Relaxed surfaces of Ti2CuAl3 (R-3m)

Miller indices refer to the conventional cell with roughly a = 5.1 Å, c = 12.1 Å. A slab's termination, or an adsorbate's site, needn't be the most stable one. Unless it was free, the lattice is the bulk crystal's, which may come from another functional.

A (10-11) slab (9 Al, 3 Cu and 6 Ti atoms, net moment 6.5 μB), relaxed in r2SCAN with the first 6 atoms held:
18
Lattice="4.9422 0 0 -2.2565 4.397 0 0 0 25.6439" pbc="T T F"
Al 1.557 0.558 11.525
Cu 0.429 2.757 11.525
Al 2.9 2.757 11.525
Ti 4.045 0.548 13.108
Al -0.699 3.446 13.613
Ti 1.756 1.946 14.119
Al 0.256 1.339 7.3
Al 1.612 3.558 7.3
Cu 2.768 1.328 7.526
Ti -0.862 3.546 8.92
Al 1.523 2.089 9.427
Ti 4.023 0.561 9.96
Al -0.681 1.908 15.698
Cu -1.817 4.129 15.74
Al 0.677 4.132 15.698
Ti 1.774 1.935 17.207
Al 4.18 0.466 18.014
Ti -0.603 3.387 18.045

A (02-21) slab (30 Al, 10 Cu and 20 Ti atoms, net moment 21.5 μB), relaxed in r2SCAN:
60
Lattice="5.1524 0 0 0 16.0647 0 0 0 25.6623" pbc="T T F"
Cu 0 15.922 7.757
Al 1.271 1.799 8.306
Al 3.881 1.799 8.306
Al 0 13.656 8.255
Ti 0 4.447 8.406
Al 2.576 6.082 8.363
Al 1.31 9.59 8.412
Al 3.842 9.59 8.412
Ti 2.576 12.201 8.465
Ti 2.576 15.207 8.75
Ti 0 7.163 8.969
Cu 2.576 3.636 9.383
Cu 0 11.529 9.466
Ti 0 15.978 10.389
Al 2.576 1.412 10.54
Ti 2.576 7.964 10.523
Al 1.271 13.381 10.612
Al 3.882 13.381 10.612
Al 1.314 5.397 10.655
Al 3.838 5.397 10.655
Al 0 9.413 10.674
Ti 0 2.838 10.84
Ti 2.576 10.812 10.909
Cu 2.576 15.228 11.666
Cu 0 7.204 11.802
Ti 2.576 3.583 12.56
Ti 0 11.609 12.648
Al 1.287 0.976 12.759
Al 3.865 0.976 12.759
Al 0 4.991 12.831
Al 2.576 13.024 12.831
Al 1.287 9.007 12.903
Al 3.865 9.007 12.903
Ti 0 14.439 13.014
Ti 2.576 6.4 13.102
Cu 0 2.779 13.86
Cu 2.576 10.82 13.996
Ti 0 7.145 14.822
Ti 2.576 15.236 14.753
Al 0 0.57 14.988
Al 1.314 4.586 15.007
Al 3.838 4.586 15.007
Ti 2.576 2.019 15.139
Al 2.576 8.571 15.122
Al 1.271 12.667 15.051
Al 3.882 12.667 15.051
Ti 0 10.07 15.273
Cu 0 14.519 16.196
Cu 2.576 6.347 16.28
Ti 0 2.82 16.693
Ti 2.576 10.841 16.912
Ti 2.576 13.847 17.197
Al 1.31 0.393 17.25
Al 3.842 0.393 17.25
Al 2.576 3.901 17.299
Ti 0 5.535 17.256
Al 1.271 8.184 17.357
Al 3.881 8.184 17.357
Al 0 12.392 17.407
Cu 0 10.125 17.905

A (11-23) slab (30 Al, 10 Cu and 20 Ti atoms, net moment 20.6 μB), relaxed in r2SCAN:
60
Lattice="4.9422 0 0 0.4292 17.0209 0 0 0 25.4864" pbc="T T F"
Al 3.763 1.9 7.481
Al 0.293 3.798 8.261
Al 1.649 8.293 8.323
Al 4.271 16.568 8.288
Ti 4.101 6.634 8.351
Al 2.89 12.139 8.367
Ti 1.814 14.937 8.376
Cu 2.815 3.851 8.474
Cu 0.498 12.187 8.59
Ti 1.401 1.074 8.768
Ti 4.152 9.599 8.937
Al 1.605 5.789 9.393
Al 4.255 14.192 9.444
Ti 4.048 1.804 10.346
Ti 1.761 10.329 10.392
Al 1.557 3.418 10.517
Cu 3.104 16.141 10.54
Cu 0.434 7.673 10.581
Al 2.863 7.689 10.62
Al 4.189 11.905 10.646
Al 0.604 16.151 10.593
Ti 4.087 5.019 10.781
Ti 1.794 13.472 10.818
Al 1.571 1.055 11.66
Al 4.246 9.574 11.76
Ti 1.756 5.684 12.426
Ti 4.435 14.182 12.484
Cu 0.433 2.998 12.672
Al 2.9 2.989 12.695
Al 4.243 7.239 12.743
Al 1.987 15.75 12.743
Al 0.644 11.489 12.792
Cu 3.111 11.48 12.814
Ti 4.052 0.296 13.002
Ti 1.788 8.794 13.06
Al 4.24 4.904 13.727
Al 1.973 13.423 13.826
Ti 1.75 1.007 14.668
Ti 4.399 9.459 14.705
Al 4.297 2.573 14.841
Al 0.681 6.79 14.867
Cu 3.11 6.805 14.905
Al 3.369 15.348 14.893
Cu 0.87 15.358 14.946
Al 1.987 11.06 14.969
Ti 1.783 4.15 15.095
Ti 4.438 12.674 15.14
Al 4.232 0.286 16.042
Al 1.939 8.689 16.094
Ti 4.334 4.879 16.55
Ti 2.143 13.404 16.718
Cu 3.046 2.291 16.896
Cu 0.73 10.627 17.013
Al 0.654 2.339 17.12
Ti 4.386 7.844 17.136
Ti 2.16 16.562 17.11
Al 1.895 6.186 17.163
Al 3.251 10.68 17.226
Al 4.645 14.931 17.198
Al 4.723 12.578 18.005

A (10-14) slab (15 Al, 5 Cu and 10 Ti atoms, net moment 9.6 μB), relaxed in r2SCAN with the first 12 atoms held:
30
Lattice="5.1524 0 0 0 7.1395 0 0 0 25.839" pbc="T T F"
Ti 2.576 0.644 11.011
Al 1.288 5.132 11.05
Al 3.864 5.132 11.05
Ti 0 2.48 11.089
Al 2.576 3.273 12.283
Cu 0 6.842 12.283
Al 1.288 1.413 13.517
Al 3.864 1.413 13.517
Ti 0 4.065 13.478
Ti 2.576 5.902 13.556
Cu 2.576 3.124 14.75
Al 0 6.694 14.75
Al 2.576 3.894 7.413
Cu 0 6.679 7.533
Al 1.296 1.704 8.423
Al 3.856 1.704 8.423
Ti 0 4.268 8.649
Ti 2.576 6.198 8.722
Cu 2.576 3.358 9.844
Al 0 7.046 9.855
Al 1.287 4.827 15.917
Al 3.866 4.827 15.917
Ti 2.576 0.331 15.991
Ti 0 2.224 16.036
Al 2.576 3.005 17.313
Cu 0 6.495 17.325
Ti 0 3.792 18.192
Ti 2.576 5.738 18.201
Al 1.266 1.097 18.502
Al 3.886 1.097 18.502

A (12-32) slab (42 Al, 14 Cu and 28 Ti atoms, net moment 28 μB), relaxed in r2SCAN:
84
Lattice="8.8045 0 0 2.2924 12.7076 0 0 0 26.0538" pbc="T T F"
Al 9.888 6.654 7.413
Cu 8.683 0.201 7.656
Ti 6.657 1.902 8.029
Al 0.856 2.282 8.04
Ti 3.282 8.32 8.024
Al 8.914 11.741 8.023
Al 3.419 5.51 8.08
Al 6.288 8.318 8.163
Ti 3.588 2.698 8.805
Al 5.685 4.607 8.821
Ti 9.134 8.934 8.78
Cu 1.328 4.548 8.933
Al 2.387 10.866 8.9
Cu 6.956 10.719 8.984
Ti 2.187 0.156 9.463
Ti 7.921 6.481 9.522
Al 5.065 0.329 9.645
Al 7.981 3.635 9.691
Al 4.735 9.955 9.728
Al 1.934 6.71 9.849
Ti 8.055 0.752 10.211
Ti 4.771 7.082 10.191
Cu 5.805 2.634 10.552
Al 1.386 2.668 10.577
Al 6.924 8.937 10.624
Cu 2.563 9.009 10.622
Ti 3.555 4.564 11.001
Ti 9.083 10.923 11.017
Al 6.406 4.896 11.338
Al 3.654 1.679 11.422
Al 3.182 11.232 11.401
Al 9.225 8.063 11.483
Ti 9.302 5.177 11.805
Ti 6.066 11.514 11.788
Al 5.905 0.738 12.168
Cu 1.501 0.772 12.215
Cu 7.069 7.114 12.239
Al 2.669 7.145 12.26
Ti 8.025 2.707 12.589
Ti 4.793 9.081 12.645
Al 2.143 3.015 13.015
Al 4.915 6.196 13.027
Al 7.687 9.377 13.039
Al 10.464 12.55 13.027
Ti 5.037 3.312 13.409
Ti 1.805 9.685 13.465
Al 7.161 5.247 13.794
Cu 2.761 5.278 13.815
Cu 8.329 11.62 13.838
Al 3.926 11.654 13.886
Ti 9.333 7.216 14.249
Ti 3.764 0.878 14.266
Al 9.41 4.329 14.571
Al 6.176 10.713 14.632
Al 6.648 1.16 14.653
Al 3.424 7.496 14.716
Ti 0.747 1.47 15.037
Ti 6.275 7.828 15.053
Cu 7.267 3.384 15.432
Al 2.906 3.455 15.43
Al 8.445 9.724 15.476
Cu 4.025 9.759 15.501
Ti 10.58 11.64 15.843
Ti 5.059 5.31 15.863
Al 7.896 5.682 16.205
Al 5.095 2.437 16.326
Al 1.849 8.757 16.363
Al 4.765 12.063 16.409
Ti 1.909 5.911 16.531
Ti 7.643 12.236 16.591
Cu 2.875 1.673 17.07
Cu 8.502 7.844 17.121
Al 7.443 1.527 17.154
Al 4.145 7.786 17.233
Ti 6.242 9.694 17.249
Ti 0.696 3.459 17.274
Al 3.543 4.074 17.891
Al 0.916 0.651 18.031
Ti 6.549 4.072 18.03
Al 6.411 6.883 17.974
Al 8.974 10.11 18.014
Ti 3.173 10.491 18.025
Cu 9.952 12.191 18.398
Al 8.747 5.738 18.64
